Relaxed structures from a DFT study of ScCpCl adsorbed on Sc/Si-terminated ScSi(010) (axes c < a < b)

They can include metastable forms and reference structures, such as a clean host or a free molecule. Learned potentials proposed many of the starting structures, and made any amorphous part.

A slab (C5ClH5Sc33Si32, net moment 1 μB), relaxed in rev-vdW-DF2 with the first 32 atoms held:
76
Lattice="10.8048 0 0 -0.896 10.7675 0 0 0 25" pbc="T T F"
Sc 0.619 0.673 6
Sc 6.022 0.673 6
Sc 3.096 3.365 6
Sc 8.499 3.365 6
Sc 0.171 6.057 6
Sc 5.574 6.057 6
Sc 2.648 8.749 6
Sc 8.051 8.749 6
Si 3.321 0.673 6.562
Si 8.723 0.673 6.562
Si 0.395 3.365 6.562
Si 5.798 3.365 6.562
Si 2.873 6.057 6.562
Si 8.275 6.057 6.562
Si -0.053 8.749 6.562
Si 5.35 8.749 6.562
Si 4.559 2.019 8.182
Si 9.961 2.019 8.182
Si 1.634 4.711 8.182
Si 7.036 4.711 8.182
Si 4.111 7.403 8.182
Si 9.514 7.403 8.182
Si 1.186 10.095 8.182
Si 6.588 10.095 8.182
Sc 1.858 2.019 8.744
Sc 7.26 2.019 8.744
Sc 4.335 4.711 8.744
Sc 9.738 4.711 8.744
Sc 1.41 7.403 8.744
Sc 6.812 7.403 8.744
Sc 3.887 10.095 8.744
Sc 9.289 10.095 8.744
Sc 4.561 2.014 10.945
Sc 9.969 2.023 10.934
Sc 1.64 4.709 10.932
Sc 7.044 4.721 10.937
Sc 4.106 7.394 10.932
Sc 9.512 7.401 10.933
Sc 1.181 10.088 10.937
Sc 6.585 10.098 10.939
Si 1.859 2.013 11.509
Si 7.267 2.023 11.498
Si 4.339 4.709 11.502
Si 9.741 4.708 11.49
Si 1.414 7.405 11.492
Si 6.807 7.407 11.498
Si 3.882 10.085 11.505
Si 9.289 10.101 11.496
Si 6.015 0.675 13.114
Si 3.099 3.368 13.146
Si 8.067 8.737 13.118
Si 0.602 0.673 13.151
Si 8.516 3.369 13.156
Si 0.177 6.055 13.153
Si 5.577 6.069 13.162
Si 2.653 8.731 13.151
Sc 8.692 0.669 13.64
Sc 0.399 3.369 13.58
Sc 5.818 3.364 13.614
Sc 2.875 6.053 13.578
Sc 8.282 6.056 13.575
Sc -0.05 8.744 13.573
Sc 5.364 8.775 13.643
Sc 3.307 0.662 13.694
H 8.215 10.407 15.609
Sc 5.938 0.705 15.724
H 6.412 8.458 15.698
C 7.239 10.514 16.121
Cl 3.511 0.74 16.222
C 6.269 9.437 16.191
C 7.887 0.614 17.229
C 5.465 9.664 17.347
H 8.448 1.516 17.463
H 4.628 9.047 17.668
C 6.796 0.09 17.968
H 6.341 0.551 18.843

A slab (C5ClH5Sc33Si32, net moment 1 μB), relaxed in rev-vdW-DF2 with the first 32 atoms held:
76
Lattice="10.8048 0 0 -0.896 10.7675 0 0 0 25" pbc="T T F"
Sc 0.619 0.673 6
Sc 6.022 0.673 6
Sc 3.096 3.365 6
Sc 8.499 3.365 6
Sc 0.171 6.057 6
Sc 5.574 6.057 6
Sc 2.648 8.749 6
Sc 8.051 8.749 6
Si 3.321 0.673 6.562
Si 8.723 0.673 6.562
Si 0.395 3.365 6.562
Si 5.798 3.365 6.562
Si 2.873 6.057 6.562
Si 8.275 6.057 6.562
Si -0.053 8.749 6.562
Si 5.35 8.749 6.562
Si 4.559 2.019 8.182
Si 9.961 2.019 8.182
Si 1.634 4.711 8.182
Si 7.036 4.711 8.182
Si 4.111 7.403 8.182
Si 9.514 7.403 8.182
Si 1.186 10.095 8.182
Si 6.588 10.095 8.182
Sc 1.858 2.019 8.744
Sc 7.26 2.019 8.744
Sc 4.335 4.711 8.744
Sc 9.738 4.711 8.744
Sc 1.41 7.403 8.744
Sc 6.812 7.403 8.744
Sc 3.887 10.095 8.744
Sc 9.289 10.095 8.744
Sc 4.562 2.014 10.931
Sc 9.968 2.026 10.936
Sc 1.636 4.714 10.932
Sc 7.033 4.704 10.934
Sc 4.103 7.395 10.937
Sc 9.511 7.407 10.94
Sc 1.195 10.102 10.932
Sc 6.594 10.094 10.945
Si 1.857 2.015 11.491
Si 7.267 2.019 11.509
Si 4.34 4.708 11.49
Si 9.732 4.713 11.496
Si 1.407 7.409 11.498
Si 6.81 7.397 11.499
Si 3.89 10.091 11.502
Si 9.299 10.102 11.504
Si 6.02 0.672 13.146
Si 0.185 6.043 13.119
Si 8.05 8.757 13.115
Si 0.638 0.672 13.151
Si 3.1 3.361 13.153
Si 8.498 3.384 13.151
Si 5.572 6.041 13.157
Si 2.639 8.745 13.161
Sc 3.325 0.672 13.577
Sc 0.401 3.364 13.573
Sc 5.795 3.362 13.58
Sc 2.875 6.051 13.575
Sc 8.278 6.091 13.643
Sc -0.075 8.734 13.64
Sc 5.354 8.73 13.614
Sc 8.733 0.69 13.693
H 9.329 5.763 15.626
H 0.335 7.706 15.678
Sc 8.024 8.84 15.725
C 9.158 6.731 16.133
Cl 8.675 0.488 16.222
C -0.647 7.782 16.18
C 8.286 6.925 17.248
C 9.882 8.579 17.33
H 7.432 6.298 17.5
H -0.368 9.465 17.634
C 8.733 8.06 17.971
H 8.249 8.489 18.847

A slab (C5ClH5Sc33Si32, net moment 1 μB), relaxed in rev-vdW-DF2 with the first 32 atoms held:
76
Lattice="10.8048 0 0 -0.896 10.7675 0 0 0 25" pbc="T T F"
Sc 0.619 0.673 6
Sc 6.022 0.673 6
Sc 3.096 3.365 6
Sc 8.499 3.365 6
Sc 0.171 6.057 6
Sc 5.574 6.057 6
Sc 2.648 8.749 6
Sc 8.051 8.749 6
Si 3.321 0.673 6.562
Si 8.723 0.673 6.562
Si 0.395 3.365 6.562
Si 5.798 3.365 6.562
Si 2.873 6.057 6.562
Si 8.275 6.057 6.562
Si -0.053 8.749 6.562
Si 5.35 8.749 6.562
Si 4.559 2.019 8.182
Si 9.961 2.019 8.182
Si 1.634 4.711 8.182
Si 7.036 4.711 8.182
Si 4.111 7.403 8.182
Si 9.514 7.403 8.182
Si 1.186 10.095 8.182
Si 6.588 10.095 8.182
Sc 1.858 2.019 8.744
Sc 7.26 2.019 8.744
Sc 4.335 4.711 8.744
Sc 9.738 4.711 8.744
Sc 1.41 7.403 8.744
Sc 6.812 7.403 8.744
Sc 3.887 10.095 8.744
Sc 9.289 10.095 8.744
Sc 4.567 2.025 10.932
Sc 9.966 2.017 10.945
Sc 1.64 4.716 10.937
Sc 7.039 4.705 10.932
Sc 4.112 7.405 10.933
Sc 9.509 7.395 10.934
Sc 1.182 10.098 10.94
Sc 6.579 10.086 10.937
Si 1.866 2.025 11.505
Si 7.262 2.015 11.502
Si 4.333 4.706 11.492
Si 9.743 4.71 11.509
Si 1.403 7.403 11.496
Si 6.815 7.399 11.49
Si 3.882 10.1 11.498
Si 9.285 10.088 11.498
Si 0.617 0.679 13.114
Si 8.496 3.362 13.146
Si 2.661 8.734 13.12
Si 6.01 0.668 13.162
Si 3.114 3.362 13.151
Si 0.17 6.074 13.151
Si 5.576 6.051 13.153
Si 8.047 8.731 13.156
Sc 3.295 0.656 13.643
Sc 8.725 0.653 13.614
Sc 5.801 3.363 13.578
Sc 2.877 6.055 13.573
Sc 8.271 6.052 13.579
Sc 5.35 8.741 13.575
Sc -0.052 8.78 13.64
Sc 0.405 3.379 13.694
H 0.997 8.443 15.612
Sc 0.577 0.754 15.724
H 2.793 10.398 15.705
C 0.811 9.406 16.125
Cl 0.345 3.17 16.223
C 1.807 10.459 16.199
C -0.078 9.585 17.228
C 2.407 0.475 17.353
H 9.871 8.953 17.459
H 2.955 1.358 17.677
C 0.354 10.714 17.969
H 0.751 0.362 18.843

A slab (C5ClH5Sc33Si32), relaxed in rev-vdW-DF2 with the first 32 atoms held:
76
Lattice="10.8048 0 0 -0.896 10.7675 0 0 0 25" pbc="T T F"
Sc 0.619 0.673 6
Sc 6.022 0.673 6
Sc 3.096 3.365 6
Sc 8.499 3.365 6
Sc 0.171 6.057 6
Sc 5.574 6.057 6
Sc 2.648 8.749 6
Sc 8.051 8.749 6
Si 3.321 0.673 6.562
Si 8.723 0.673 6.562
Si 0.395 3.365 6.562
Si 5.798 3.365 6.562
Si 2.873 6.057 6.562
Si 8.275 6.057 6.562
Si -0.053 8.749 6.562
Si 5.35 8.749 6.562
Si 4.559 2.019 8.182
Si 9.961 2.019 8.182
Si 1.634 4.711 8.182
Si 7.036 4.711 8.182
Si 4.111 7.403 8.182
Si 9.514 7.403 8.182
Si 1.186 10.095 8.182
Si 6.588 10.095 8.182
Sc 1.858 2.019 8.744
Sc 7.26 2.019 8.744
Sc 4.335 4.711 8.744
Sc 9.738 4.711 8.744
Sc 1.41 7.403 8.744
Sc 6.812 7.403 8.744
Sc 3.887 10.095 8.744
Sc 9.289 10.095 8.744
Sc 4.563 2.021 10.931
Sc 9.959 2.014 10.937
Sc 1.63 4.712 10.939
Sc 7.028 4.702 10.935
Sc 4.119 7.41 10.932
Sc 9.518 7.403 10.944
Sc 1.191 10.097 10.937
Sc 6.59 10.09 10.932
Si 1.852 2.017 11.496
Si 7.266 2.016 11.49
Si 4.332 4.716 11.495
Si 9.736 4.706 11.503
Si 1.418 7.406 11.509
Si 6.812 7.399 11.496
Si 3.885 10.09 11.492
Si 9.297 10.097 11.51
Si 3.113 3.347 13.109
Si 0.167 6.067 13.126
Si 8.046 8.75 13.144
Si 0.619 0.69 13.156
Si 6.024 0.669 13.154
Si 8.496 3.352 13.163
Si 5.563 6.053 13.161
Si 2.664 8.746 13.155
Sc 3.326 0.672 13.571
Sc 8.719 0.672 13.58
Sc 5.8 3.36 13.573
Sc 2.85 6.037 13.641
Sc 8.272 6.049 13.577
Sc 5.354 8.745 13.576
Sc 0.403 3.398 13.652
Sc -0.048 8.761 13.696
H 1.518 3.062 15.601
H 3.328 5.003 15.632
Sc 0.231 6.127 15.733
C 1.349 4.029 16.114
C 2.347 5.089 16.139
Cl -0.179 8.514 16.231
C 0.505 4.215 17.253
C 2.092 5.878 17.304
H 10.465 3.583 17.521
H 2.649 6.765 17.601
C 0.964 5.348 17.971
H 0.498 5.768 18.861

A slab (C5ClH5Sc33Si32, net moment 1.8 μB), relaxed in rev-vdW-DF2 with the first 32 atoms held:
76
Lattice="10.8048 0 0 -0.896 10.7675 0 0 0 25" pbc="T T F"
Sc 0.619 0.673 6
Sc 6.022 0.673 6
Sc 3.096 3.365 6
Sc 8.499 3.365 6
Sc 0.171 6.057 6
Sc 5.574 6.057 6
Sc 2.648 8.749 6
Sc 8.051 8.749 6
Si 3.321 0.673 6.562
Si 8.723 0.673 6.562
Si 0.395 3.365 6.562
Si 5.798 3.365 6.562
Si 2.873 6.057 6.562
Si 8.275 6.057 6.562
Si -0.053 8.749 6.562
Si 5.35 8.749 6.562
Si 4.559 2.019 8.182
Si 9.961 2.019 8.182
Si 1.634 4.711 8.182
Si 7.036 4.711 8.182
Si 4.111 7.403 8.182
Si 9.514 7.403 8.182
Si 1.186 10.095 8.182
Si 6.588 10.095 8.182
Sc 1.858 2.019 8.744
Sc 7.26 2.019 8.744
Sc 4.335 4.711 8.744
Sc 9.738 4.711 8.744
Sc 1.41 7.403 8.744
Sc 6.812 7.403 8.744
Sc 3.887 10.095 8.744
Sc 9.289 10.095 8.744
Sc 4.562 2.02 10.936
Sc 9.962 2.021 10.942
Sc 1.637 4.714 10.94
Sc 7.038 4.703 10.934
Sc 4.111 7.403 10.935
Sc 9.51 7.398 10.938
Sc 1.183 10.097 10.938
Sc 6.58 10.084 10.934
Si 1.861 2.028 11.494
Si 7.262 2.012 11.501
Si 4.332 4.707 11.491
Si 9.742 4.711 11.514
Si 1.403 7.402 11.506
Si 6.815 7.398 11.492
Si 3.884 10.092 11.502
Si 9.284 10.091 11.49
Si 0.619 0.679 13.109
Si 3.106 3.364 13.143
Si 8.494 3.361 13.144
Si 2.649 8.742 13.149
Si 8.043 8.736 13.146
Si 6.022 0.667 13.158
Si 0.169 6.065 13.157
Si 5.573 6.051 13.153
Sc 3.302 0.665 13.611
Sc 8.735 0.66 13.606
Sc 5.795 3.361 13.58
Sc 2.878 6.051 13.58
Sc 8.266 6.053 13.579
Sc 5.349 8.74 13.573
Sc -0.052 8.785 13.639
Sc 0.4 3.361 13.713
Sc 0.704 0.625 15.749
H -0.128 8.017 15.785
Cl 0.431 3.048 16.235
C -0.185 8.973 16.336
H 8.406 9.238 16.588
H 1.965 9.322 16.875
C 9.414 9.521 16.881
C 0.917 9.562 17.034
C 9.776 10.457 17.874
C 0.393 10.482 17.969
H 9.985 0.303 18.454
H 1.871 0.351 18.633
